Relaxed surfaces of SnGaSbO6 (P42nm)

Miller indices refer to the conventional cell with roughly a = 4.7 Å, c = 9.3 Å. A slab's termination, or an adsorbate's site, needn't be the most stable one. Unless it was free, the lattice is the bulk crystal's, which may come from another functional.

A (110) slab (8 Ga, 48 O, 8 Sb and 8 Sn atoms), relaxed in r2SCAN:
72
Lattice="6.5843 0 0 0 9.2856 0 0 0 26.7623" pbc="T T F"
O 0 3.047 7.049
O 0 0.037 7.069
O 0 6.242 7.06
Ga 0 7.753 8.083
Sb 0 1.546 8.246
Sn 0 4.673 8.22
O 2.059 1.61 8.303
O 4.526 1.61 8.303
O 2.095 4.636 8.346
O 4.49 4.636 8.346
O 2.048 7.683 8.283
O 4.536 7.683 8.283
Sn 3.292 0.022 8.557
Ga 3.292 3.089 8.641
Sb 3.292 6.172 8.613
O 0 0.018 9.588
O 0 3.046 9.653
O 0 6.196 9.69
O 3.292 3.054 10.518
O 3.292 6.221 10.522
O 3.292 9.277 10.552
Ga 0 3.082 11.591
Sb 0 6.179 11.629
Sn 0 9.283 11.61
O 1.312 1.578 11.712
O 5.272 1.578 11.712
O 1.253 4.629 11.736
O 5.331 4.629 11.736
O 1.314 7.689 11.709
O 5.27 7.689 11.709
Sb 3.292 1.533 11.831
Sn 3.292 4.635 11.878
Ga 3.292 7.737 11.864
O 3.292 3.022 13.121
O 3.292 6.239 13.113
O 3.292 9.279 13.057
O 0 3.022 13.642
O 0 6.239 13.65
O 0 9.279 13.705
Sb 0 1.533 14.931
Sn 0 4.635 14.884
Ga 0 7.737 14.899
O 2.039 4.629 15.026
O 4.545 4.629 15.026
O 1.98 1.578 15.05
O 4.604 1.578 15.05
Sb 3.292 6.179 15.133
O 1.978 7.689 15.053
O 4.606 7.689 15.053
Ga 3.292 3.082 15.172
Sn 3.292 9.283 15.153
O 0 3.054 16.244
O 0 6.221 16.24
O 0 9.277 16.21
O 3.292 3.046 17.11
O 3.292 6.196 17.072
O 3.292 0.018 17.174
Ga 0 3.089 18.121
Sb 0 6.172 18.15
Sn 0 0.022 18.205
O 1.197 4.636 18.416
O 5.387 4.636 18.416
Sb 3.292 1.546 18.516
O 1.234 1.61 18.459
O 5.351 1.61 18.459
Sn 3.292 4.673 18.542
O 1.244 7.683 18.48
O 5.341 7.683 18.48
Ga 3.292 7.753 18.68
O 3.292 0.037 19.693
O 3.292 3.047 19.713
O 3.292 6.242 19.702

A (100) slab (6 Ga, 36 O, 6 Sb and 6 Sn atoms), relaxed in r2SCAN:
54
Lattice="4.6558 0 0 0 9.2856 0 0 0 27.7621" pbc="T T F"
O 0.632 1.62 7
O 0.692 7.675 7
O 0.776 4.69 7.075
Sn 0.062 0.04 8.018
Ga 0.209 3.118 7.991
Sb 0.109 6.175 8.084
O 3.696 4.653 8.843
O 3.631 1.566 8.909
O 3.634 7.682 8.864
O 1.391 3.059 9.505
O 1.404 6.236 9.528
O 1.415 9.264 9.533
Sb 2.347 1.53 10.376
Sn 2.383 4.639 10.398
Ga 2.367 7.735 10.39
O 3.293 3.033 11.296
O 3.31 6.233 11.286
O 3.242 9.269 11.254
O 0.961 1.577 11.804
O 0.927 4.638 11.847
O 0.97 7.684 11.815
Ga 0.035 3.082 12.711
Sb 0.039 6.181 12.721
Sn 0.032 9.281 12.715
O 3.764 1.58 13.623
O 3.801 4.636 13.581
O 3.761 7.682 13.634
O 1.433 3.039 14.128
O 1.436 6.222 14.139
O 1.473 9.278 14.181
Sb 2.367 1.539 15.041
Sn 2.36 4.638 15.047
Ga 2.363 7.725 15.051
O 3.298 3.041 15.948
O 3.255 9.281 15.915
O 3.289 6.22 15.958
O 0.982 1.59 16.476
O 0.914 4.627 16.508
O 0.965 7.676 16.466
Ga 0.039 3.093 17.372
Sb 0.019 6.173 17.386
Sn 0.056 9.282 17.365
O 3.732 1.593 18.235
O 3.743 4.621 18.229
O 3.719 7.702 18.257
O 1.368 0.01 18.92
O 1.306 3.039 18.898
O 1.303 6.209 18.853
Sb 2.437 1.532 19.678
Sn 2.39 4.683 19.744
Ga 2.537 7.761 19.771
O 3.104 0.047 20.687
O 3.02 3.032 20.762
O 2.96 6.263 20.762

A (210) slab (10 Ga, 60 O, 10 Sb and 10 Sn atoms), relaxed in r2SCAN with the first 36 atoms held:
90
Lattice="9.2856 0 0 0 10.4107 0 0 0 25.2977" pbc="T T F"
Sb 1.544 1.041 10.675
Sn 4.647 1.041 10.675
Ga 7.731 1.041 10.675
O 1.587 2.931 11.305
O 7.69 2.928 11.304
O 4.641 2.986 11.324
O 3.047 7.699 11.521
O 6.23 7.699 11.524
O 9.284 7.68 11.579
Sn 0.004 4.164 11.716
Ga 3.089 4.164 11.716
Sb 6.187 4.164 11.716
O 3.047 0.629 11.911
O 6.23 0.63 11.909
O 9.284 0.648 11.853
O 4.641 5.342 12.109
O 1.587 5.398 12.127
O 7.69 5.4 12.128
Sb 1.544 7.287 12.757
Sn 4.647 7.287 12.757
Ga 7.731 7.287 12.757
O 1.587 9.177 13.387
O 4.641 9.233 13.406
O 7.69 9.175 13.386
O 3.047 3.535 13.603
O 6.23 3.534 13.606
O 9.284 3.516 13.662
Sn 0.004 0 13.798
Ga 3.089 0 13.798
Sb 6.187 0 13.798
O 9.284 6.895 13.935
O 3.047 6.875 13.993
O 6.23 6.876 13.991
O 1.587 1.234 14.21
O 4.641 1.178 14.191
O 7.69 1.236 14.21
O 1.633 0.94 6.863
O 7.682 0.853 6.929
O 4.683 0.827 7.023
O 0.024 5.616 7.386
O 3.042 5.605 7.354
O 6.236 5.615 7.375
Ga 3.112 1.843 7.545
Sn 0.054 1.931 7.501
Sb 6.174 1.908 7.569
O 4.642 3.169 7.811
O 7.698 3.231 7.773
O 1.588 3.249 7.896
Ga 7.746 5.147 8.297
Sn 4.664 5.146 8.443
Sb 1.539 5.151 8.469
O 7.681 7.244 8.991
O 1.618 7.232 9.062
O 4.623 7.242 9.105
O 3.054 1.382 9.439
O 6.246 1.396 9.457
O 9.28 1.356 9.476
Sn 0.02 8.27 9.648
Ga 3.086 8.251 9.707
Sb 6.17 8.267 9.683
O 3.05 4.831 9.841
O 0.015 4.873 9.798
O 6.206 4.817 9.861
O 4.646 9.515 9.939
O 7.68 9.568 9.932
O 1.591 9.562 9.951
Sb 1.533 3.088 14.905
Sn 4.668 3.084 14.928
Ga 7.727 2.999 15.029
O 1.617 5.079 15.663
O 4.627 5.135 15.666
O 7.662 5.06 15.737
O 0.01 9.691 15.729
O 6.231 9.722 15.651
O 3.045 9.766 15.7
Sn 0.013 6.253 15.835
Ga 3.093 6.287 15.781
Sb 6.166 6.321 15.829
O 3.035 2.747 16.081
O 0.022 2.79 16.066
O 6.225 2.76 16.092
O 1.608 7.393 16.548
O 4.649 7.418 16.513
O 7.693 7.423 16.555
Sb 1.537 9.335 16.989
Sn 4.694 9.455 17.019
Ga 7.76 9.348 17.081
O 0.039 9.326 18.178
O 3.041 9.428 18.209
O 6.279 9.495 18.174

A (201) slab (10 Ga, 60 O, 10 Sb and 10 Sn atoms), relaxed in r2SCAN with the first 37 atoms held:
90
Lattice="4.6558 0 0 0 19.1459 0 0 0 26.9278" pbc="T T F"
O 1.407 10.488 11.226
Sn 0 16.886 11.38
O 3.247 4.121 11.528
O 0.878 2.451 11.656
Sb 2.328 8.806 11.755
O 3.734 15.109 11.885
O 1.408 13.575 12.002
Ga 0 0.731 12.13
O 3.206 7.093 12.23
O 0.921 5.418 12.355
Sn 2.328 11.816 12.509
O 3.736 18.197 12.657
O 1.45 16.527 12.785
Sb 0 3.737 12.884
O 3.249 10.04 13.014
O 0.919 8.506 13.131
Ga 2.328 14.808 13.259
O 3.778 2.024 13.359
O 1.407 0.349 13.484
Sn 0 6.747 13.638
O 3.247 13.128 13.786
O 0.878 11.458 13.914
Sb 2.328 17.813 14.013
O 3.734 4.97 14.143
O 1.408 3.436 14.26
Ga 0 9.738 14.388
O 3.206 16.1 14.488
O 0.921 14.425 14.613
Sn 2.328 1.677 14.767
O 3.736 8.058 14.915
O 1.45 6.388 15.043
Sb 0 12.744 15.142
O 3.249 19.047 15.272
O 0.919 17.512 15.389
Ga 2.328 4.669 15.517
O 3.778 11.031 15.617
O 1.407 9.356 15.742
O 0.584 3.559 7.097
O 0.698 6.585 7.698
O 3.569 0.474 7.911
Ga 4.524 1.991 7.933
O 1.626 17.513 8.224
Sb 0.085 4.904 8.397
O 0.595 9.708 8.473
O 3.58 3.356 8.876
O 1.328 1.53 9.008
Sn 0.046 7.952 9.101
O 3.356 14.497 9.087
Ga 2.382 16.005 9.059
O 0.826 12.612 9.313
Sb 2.353 18.944 9.313
O 3.605 6.162 9.497
O 1.344 4.574 9.826
Ga 0.205 10.942 9.805
O 3.328 17.361 10.004
O 0.96 15.556 10.176
Sn 2.31 2.783 10.302
O 3.625 9.155 10.355
Sb 4.587 13.851 10.473
O 1.388 7.491 10.561
O 3.282 1.05 10.694
O 0.985 18.663 10.886
Ga 2.345 5.825 10.979
O 3.725 12.124 11.054
Sn 0.003 15.727 15.841
O 3.325 2.947 16.094
O 0.969 1.264 16.333
Sb 2.327 7.724 16.295
O 3.696 13.992 16.399
Ga 4.621 18.711 16.543
O 1.304 12.423 16.589
O 3.231 5.958 16.71
O 1.101 4.152 16.899
Sn 2.412 10.709 17.052
O 3.638 17.048 17.101
O 1.287 15.314 17.392
Sb 0.02 2.577 17.51
O 3.142 8.906 17.597
Ga 2.467 13.601 17.804
O 3.736 0.839 17.91
Sn 0.105 5.586 17.874
O 1.11 7.204 17.864
O 1.157 18.118 17.99
O 2.927 11.956 18.482
Sb 2.378 16.536 18.459
O 3.966 3.977 18.732
Sn 2.138 0.38 18.971
O 1.215 2.069 19.067
O 3.036 14.905 19.151
O 2.839 17.881 19.866
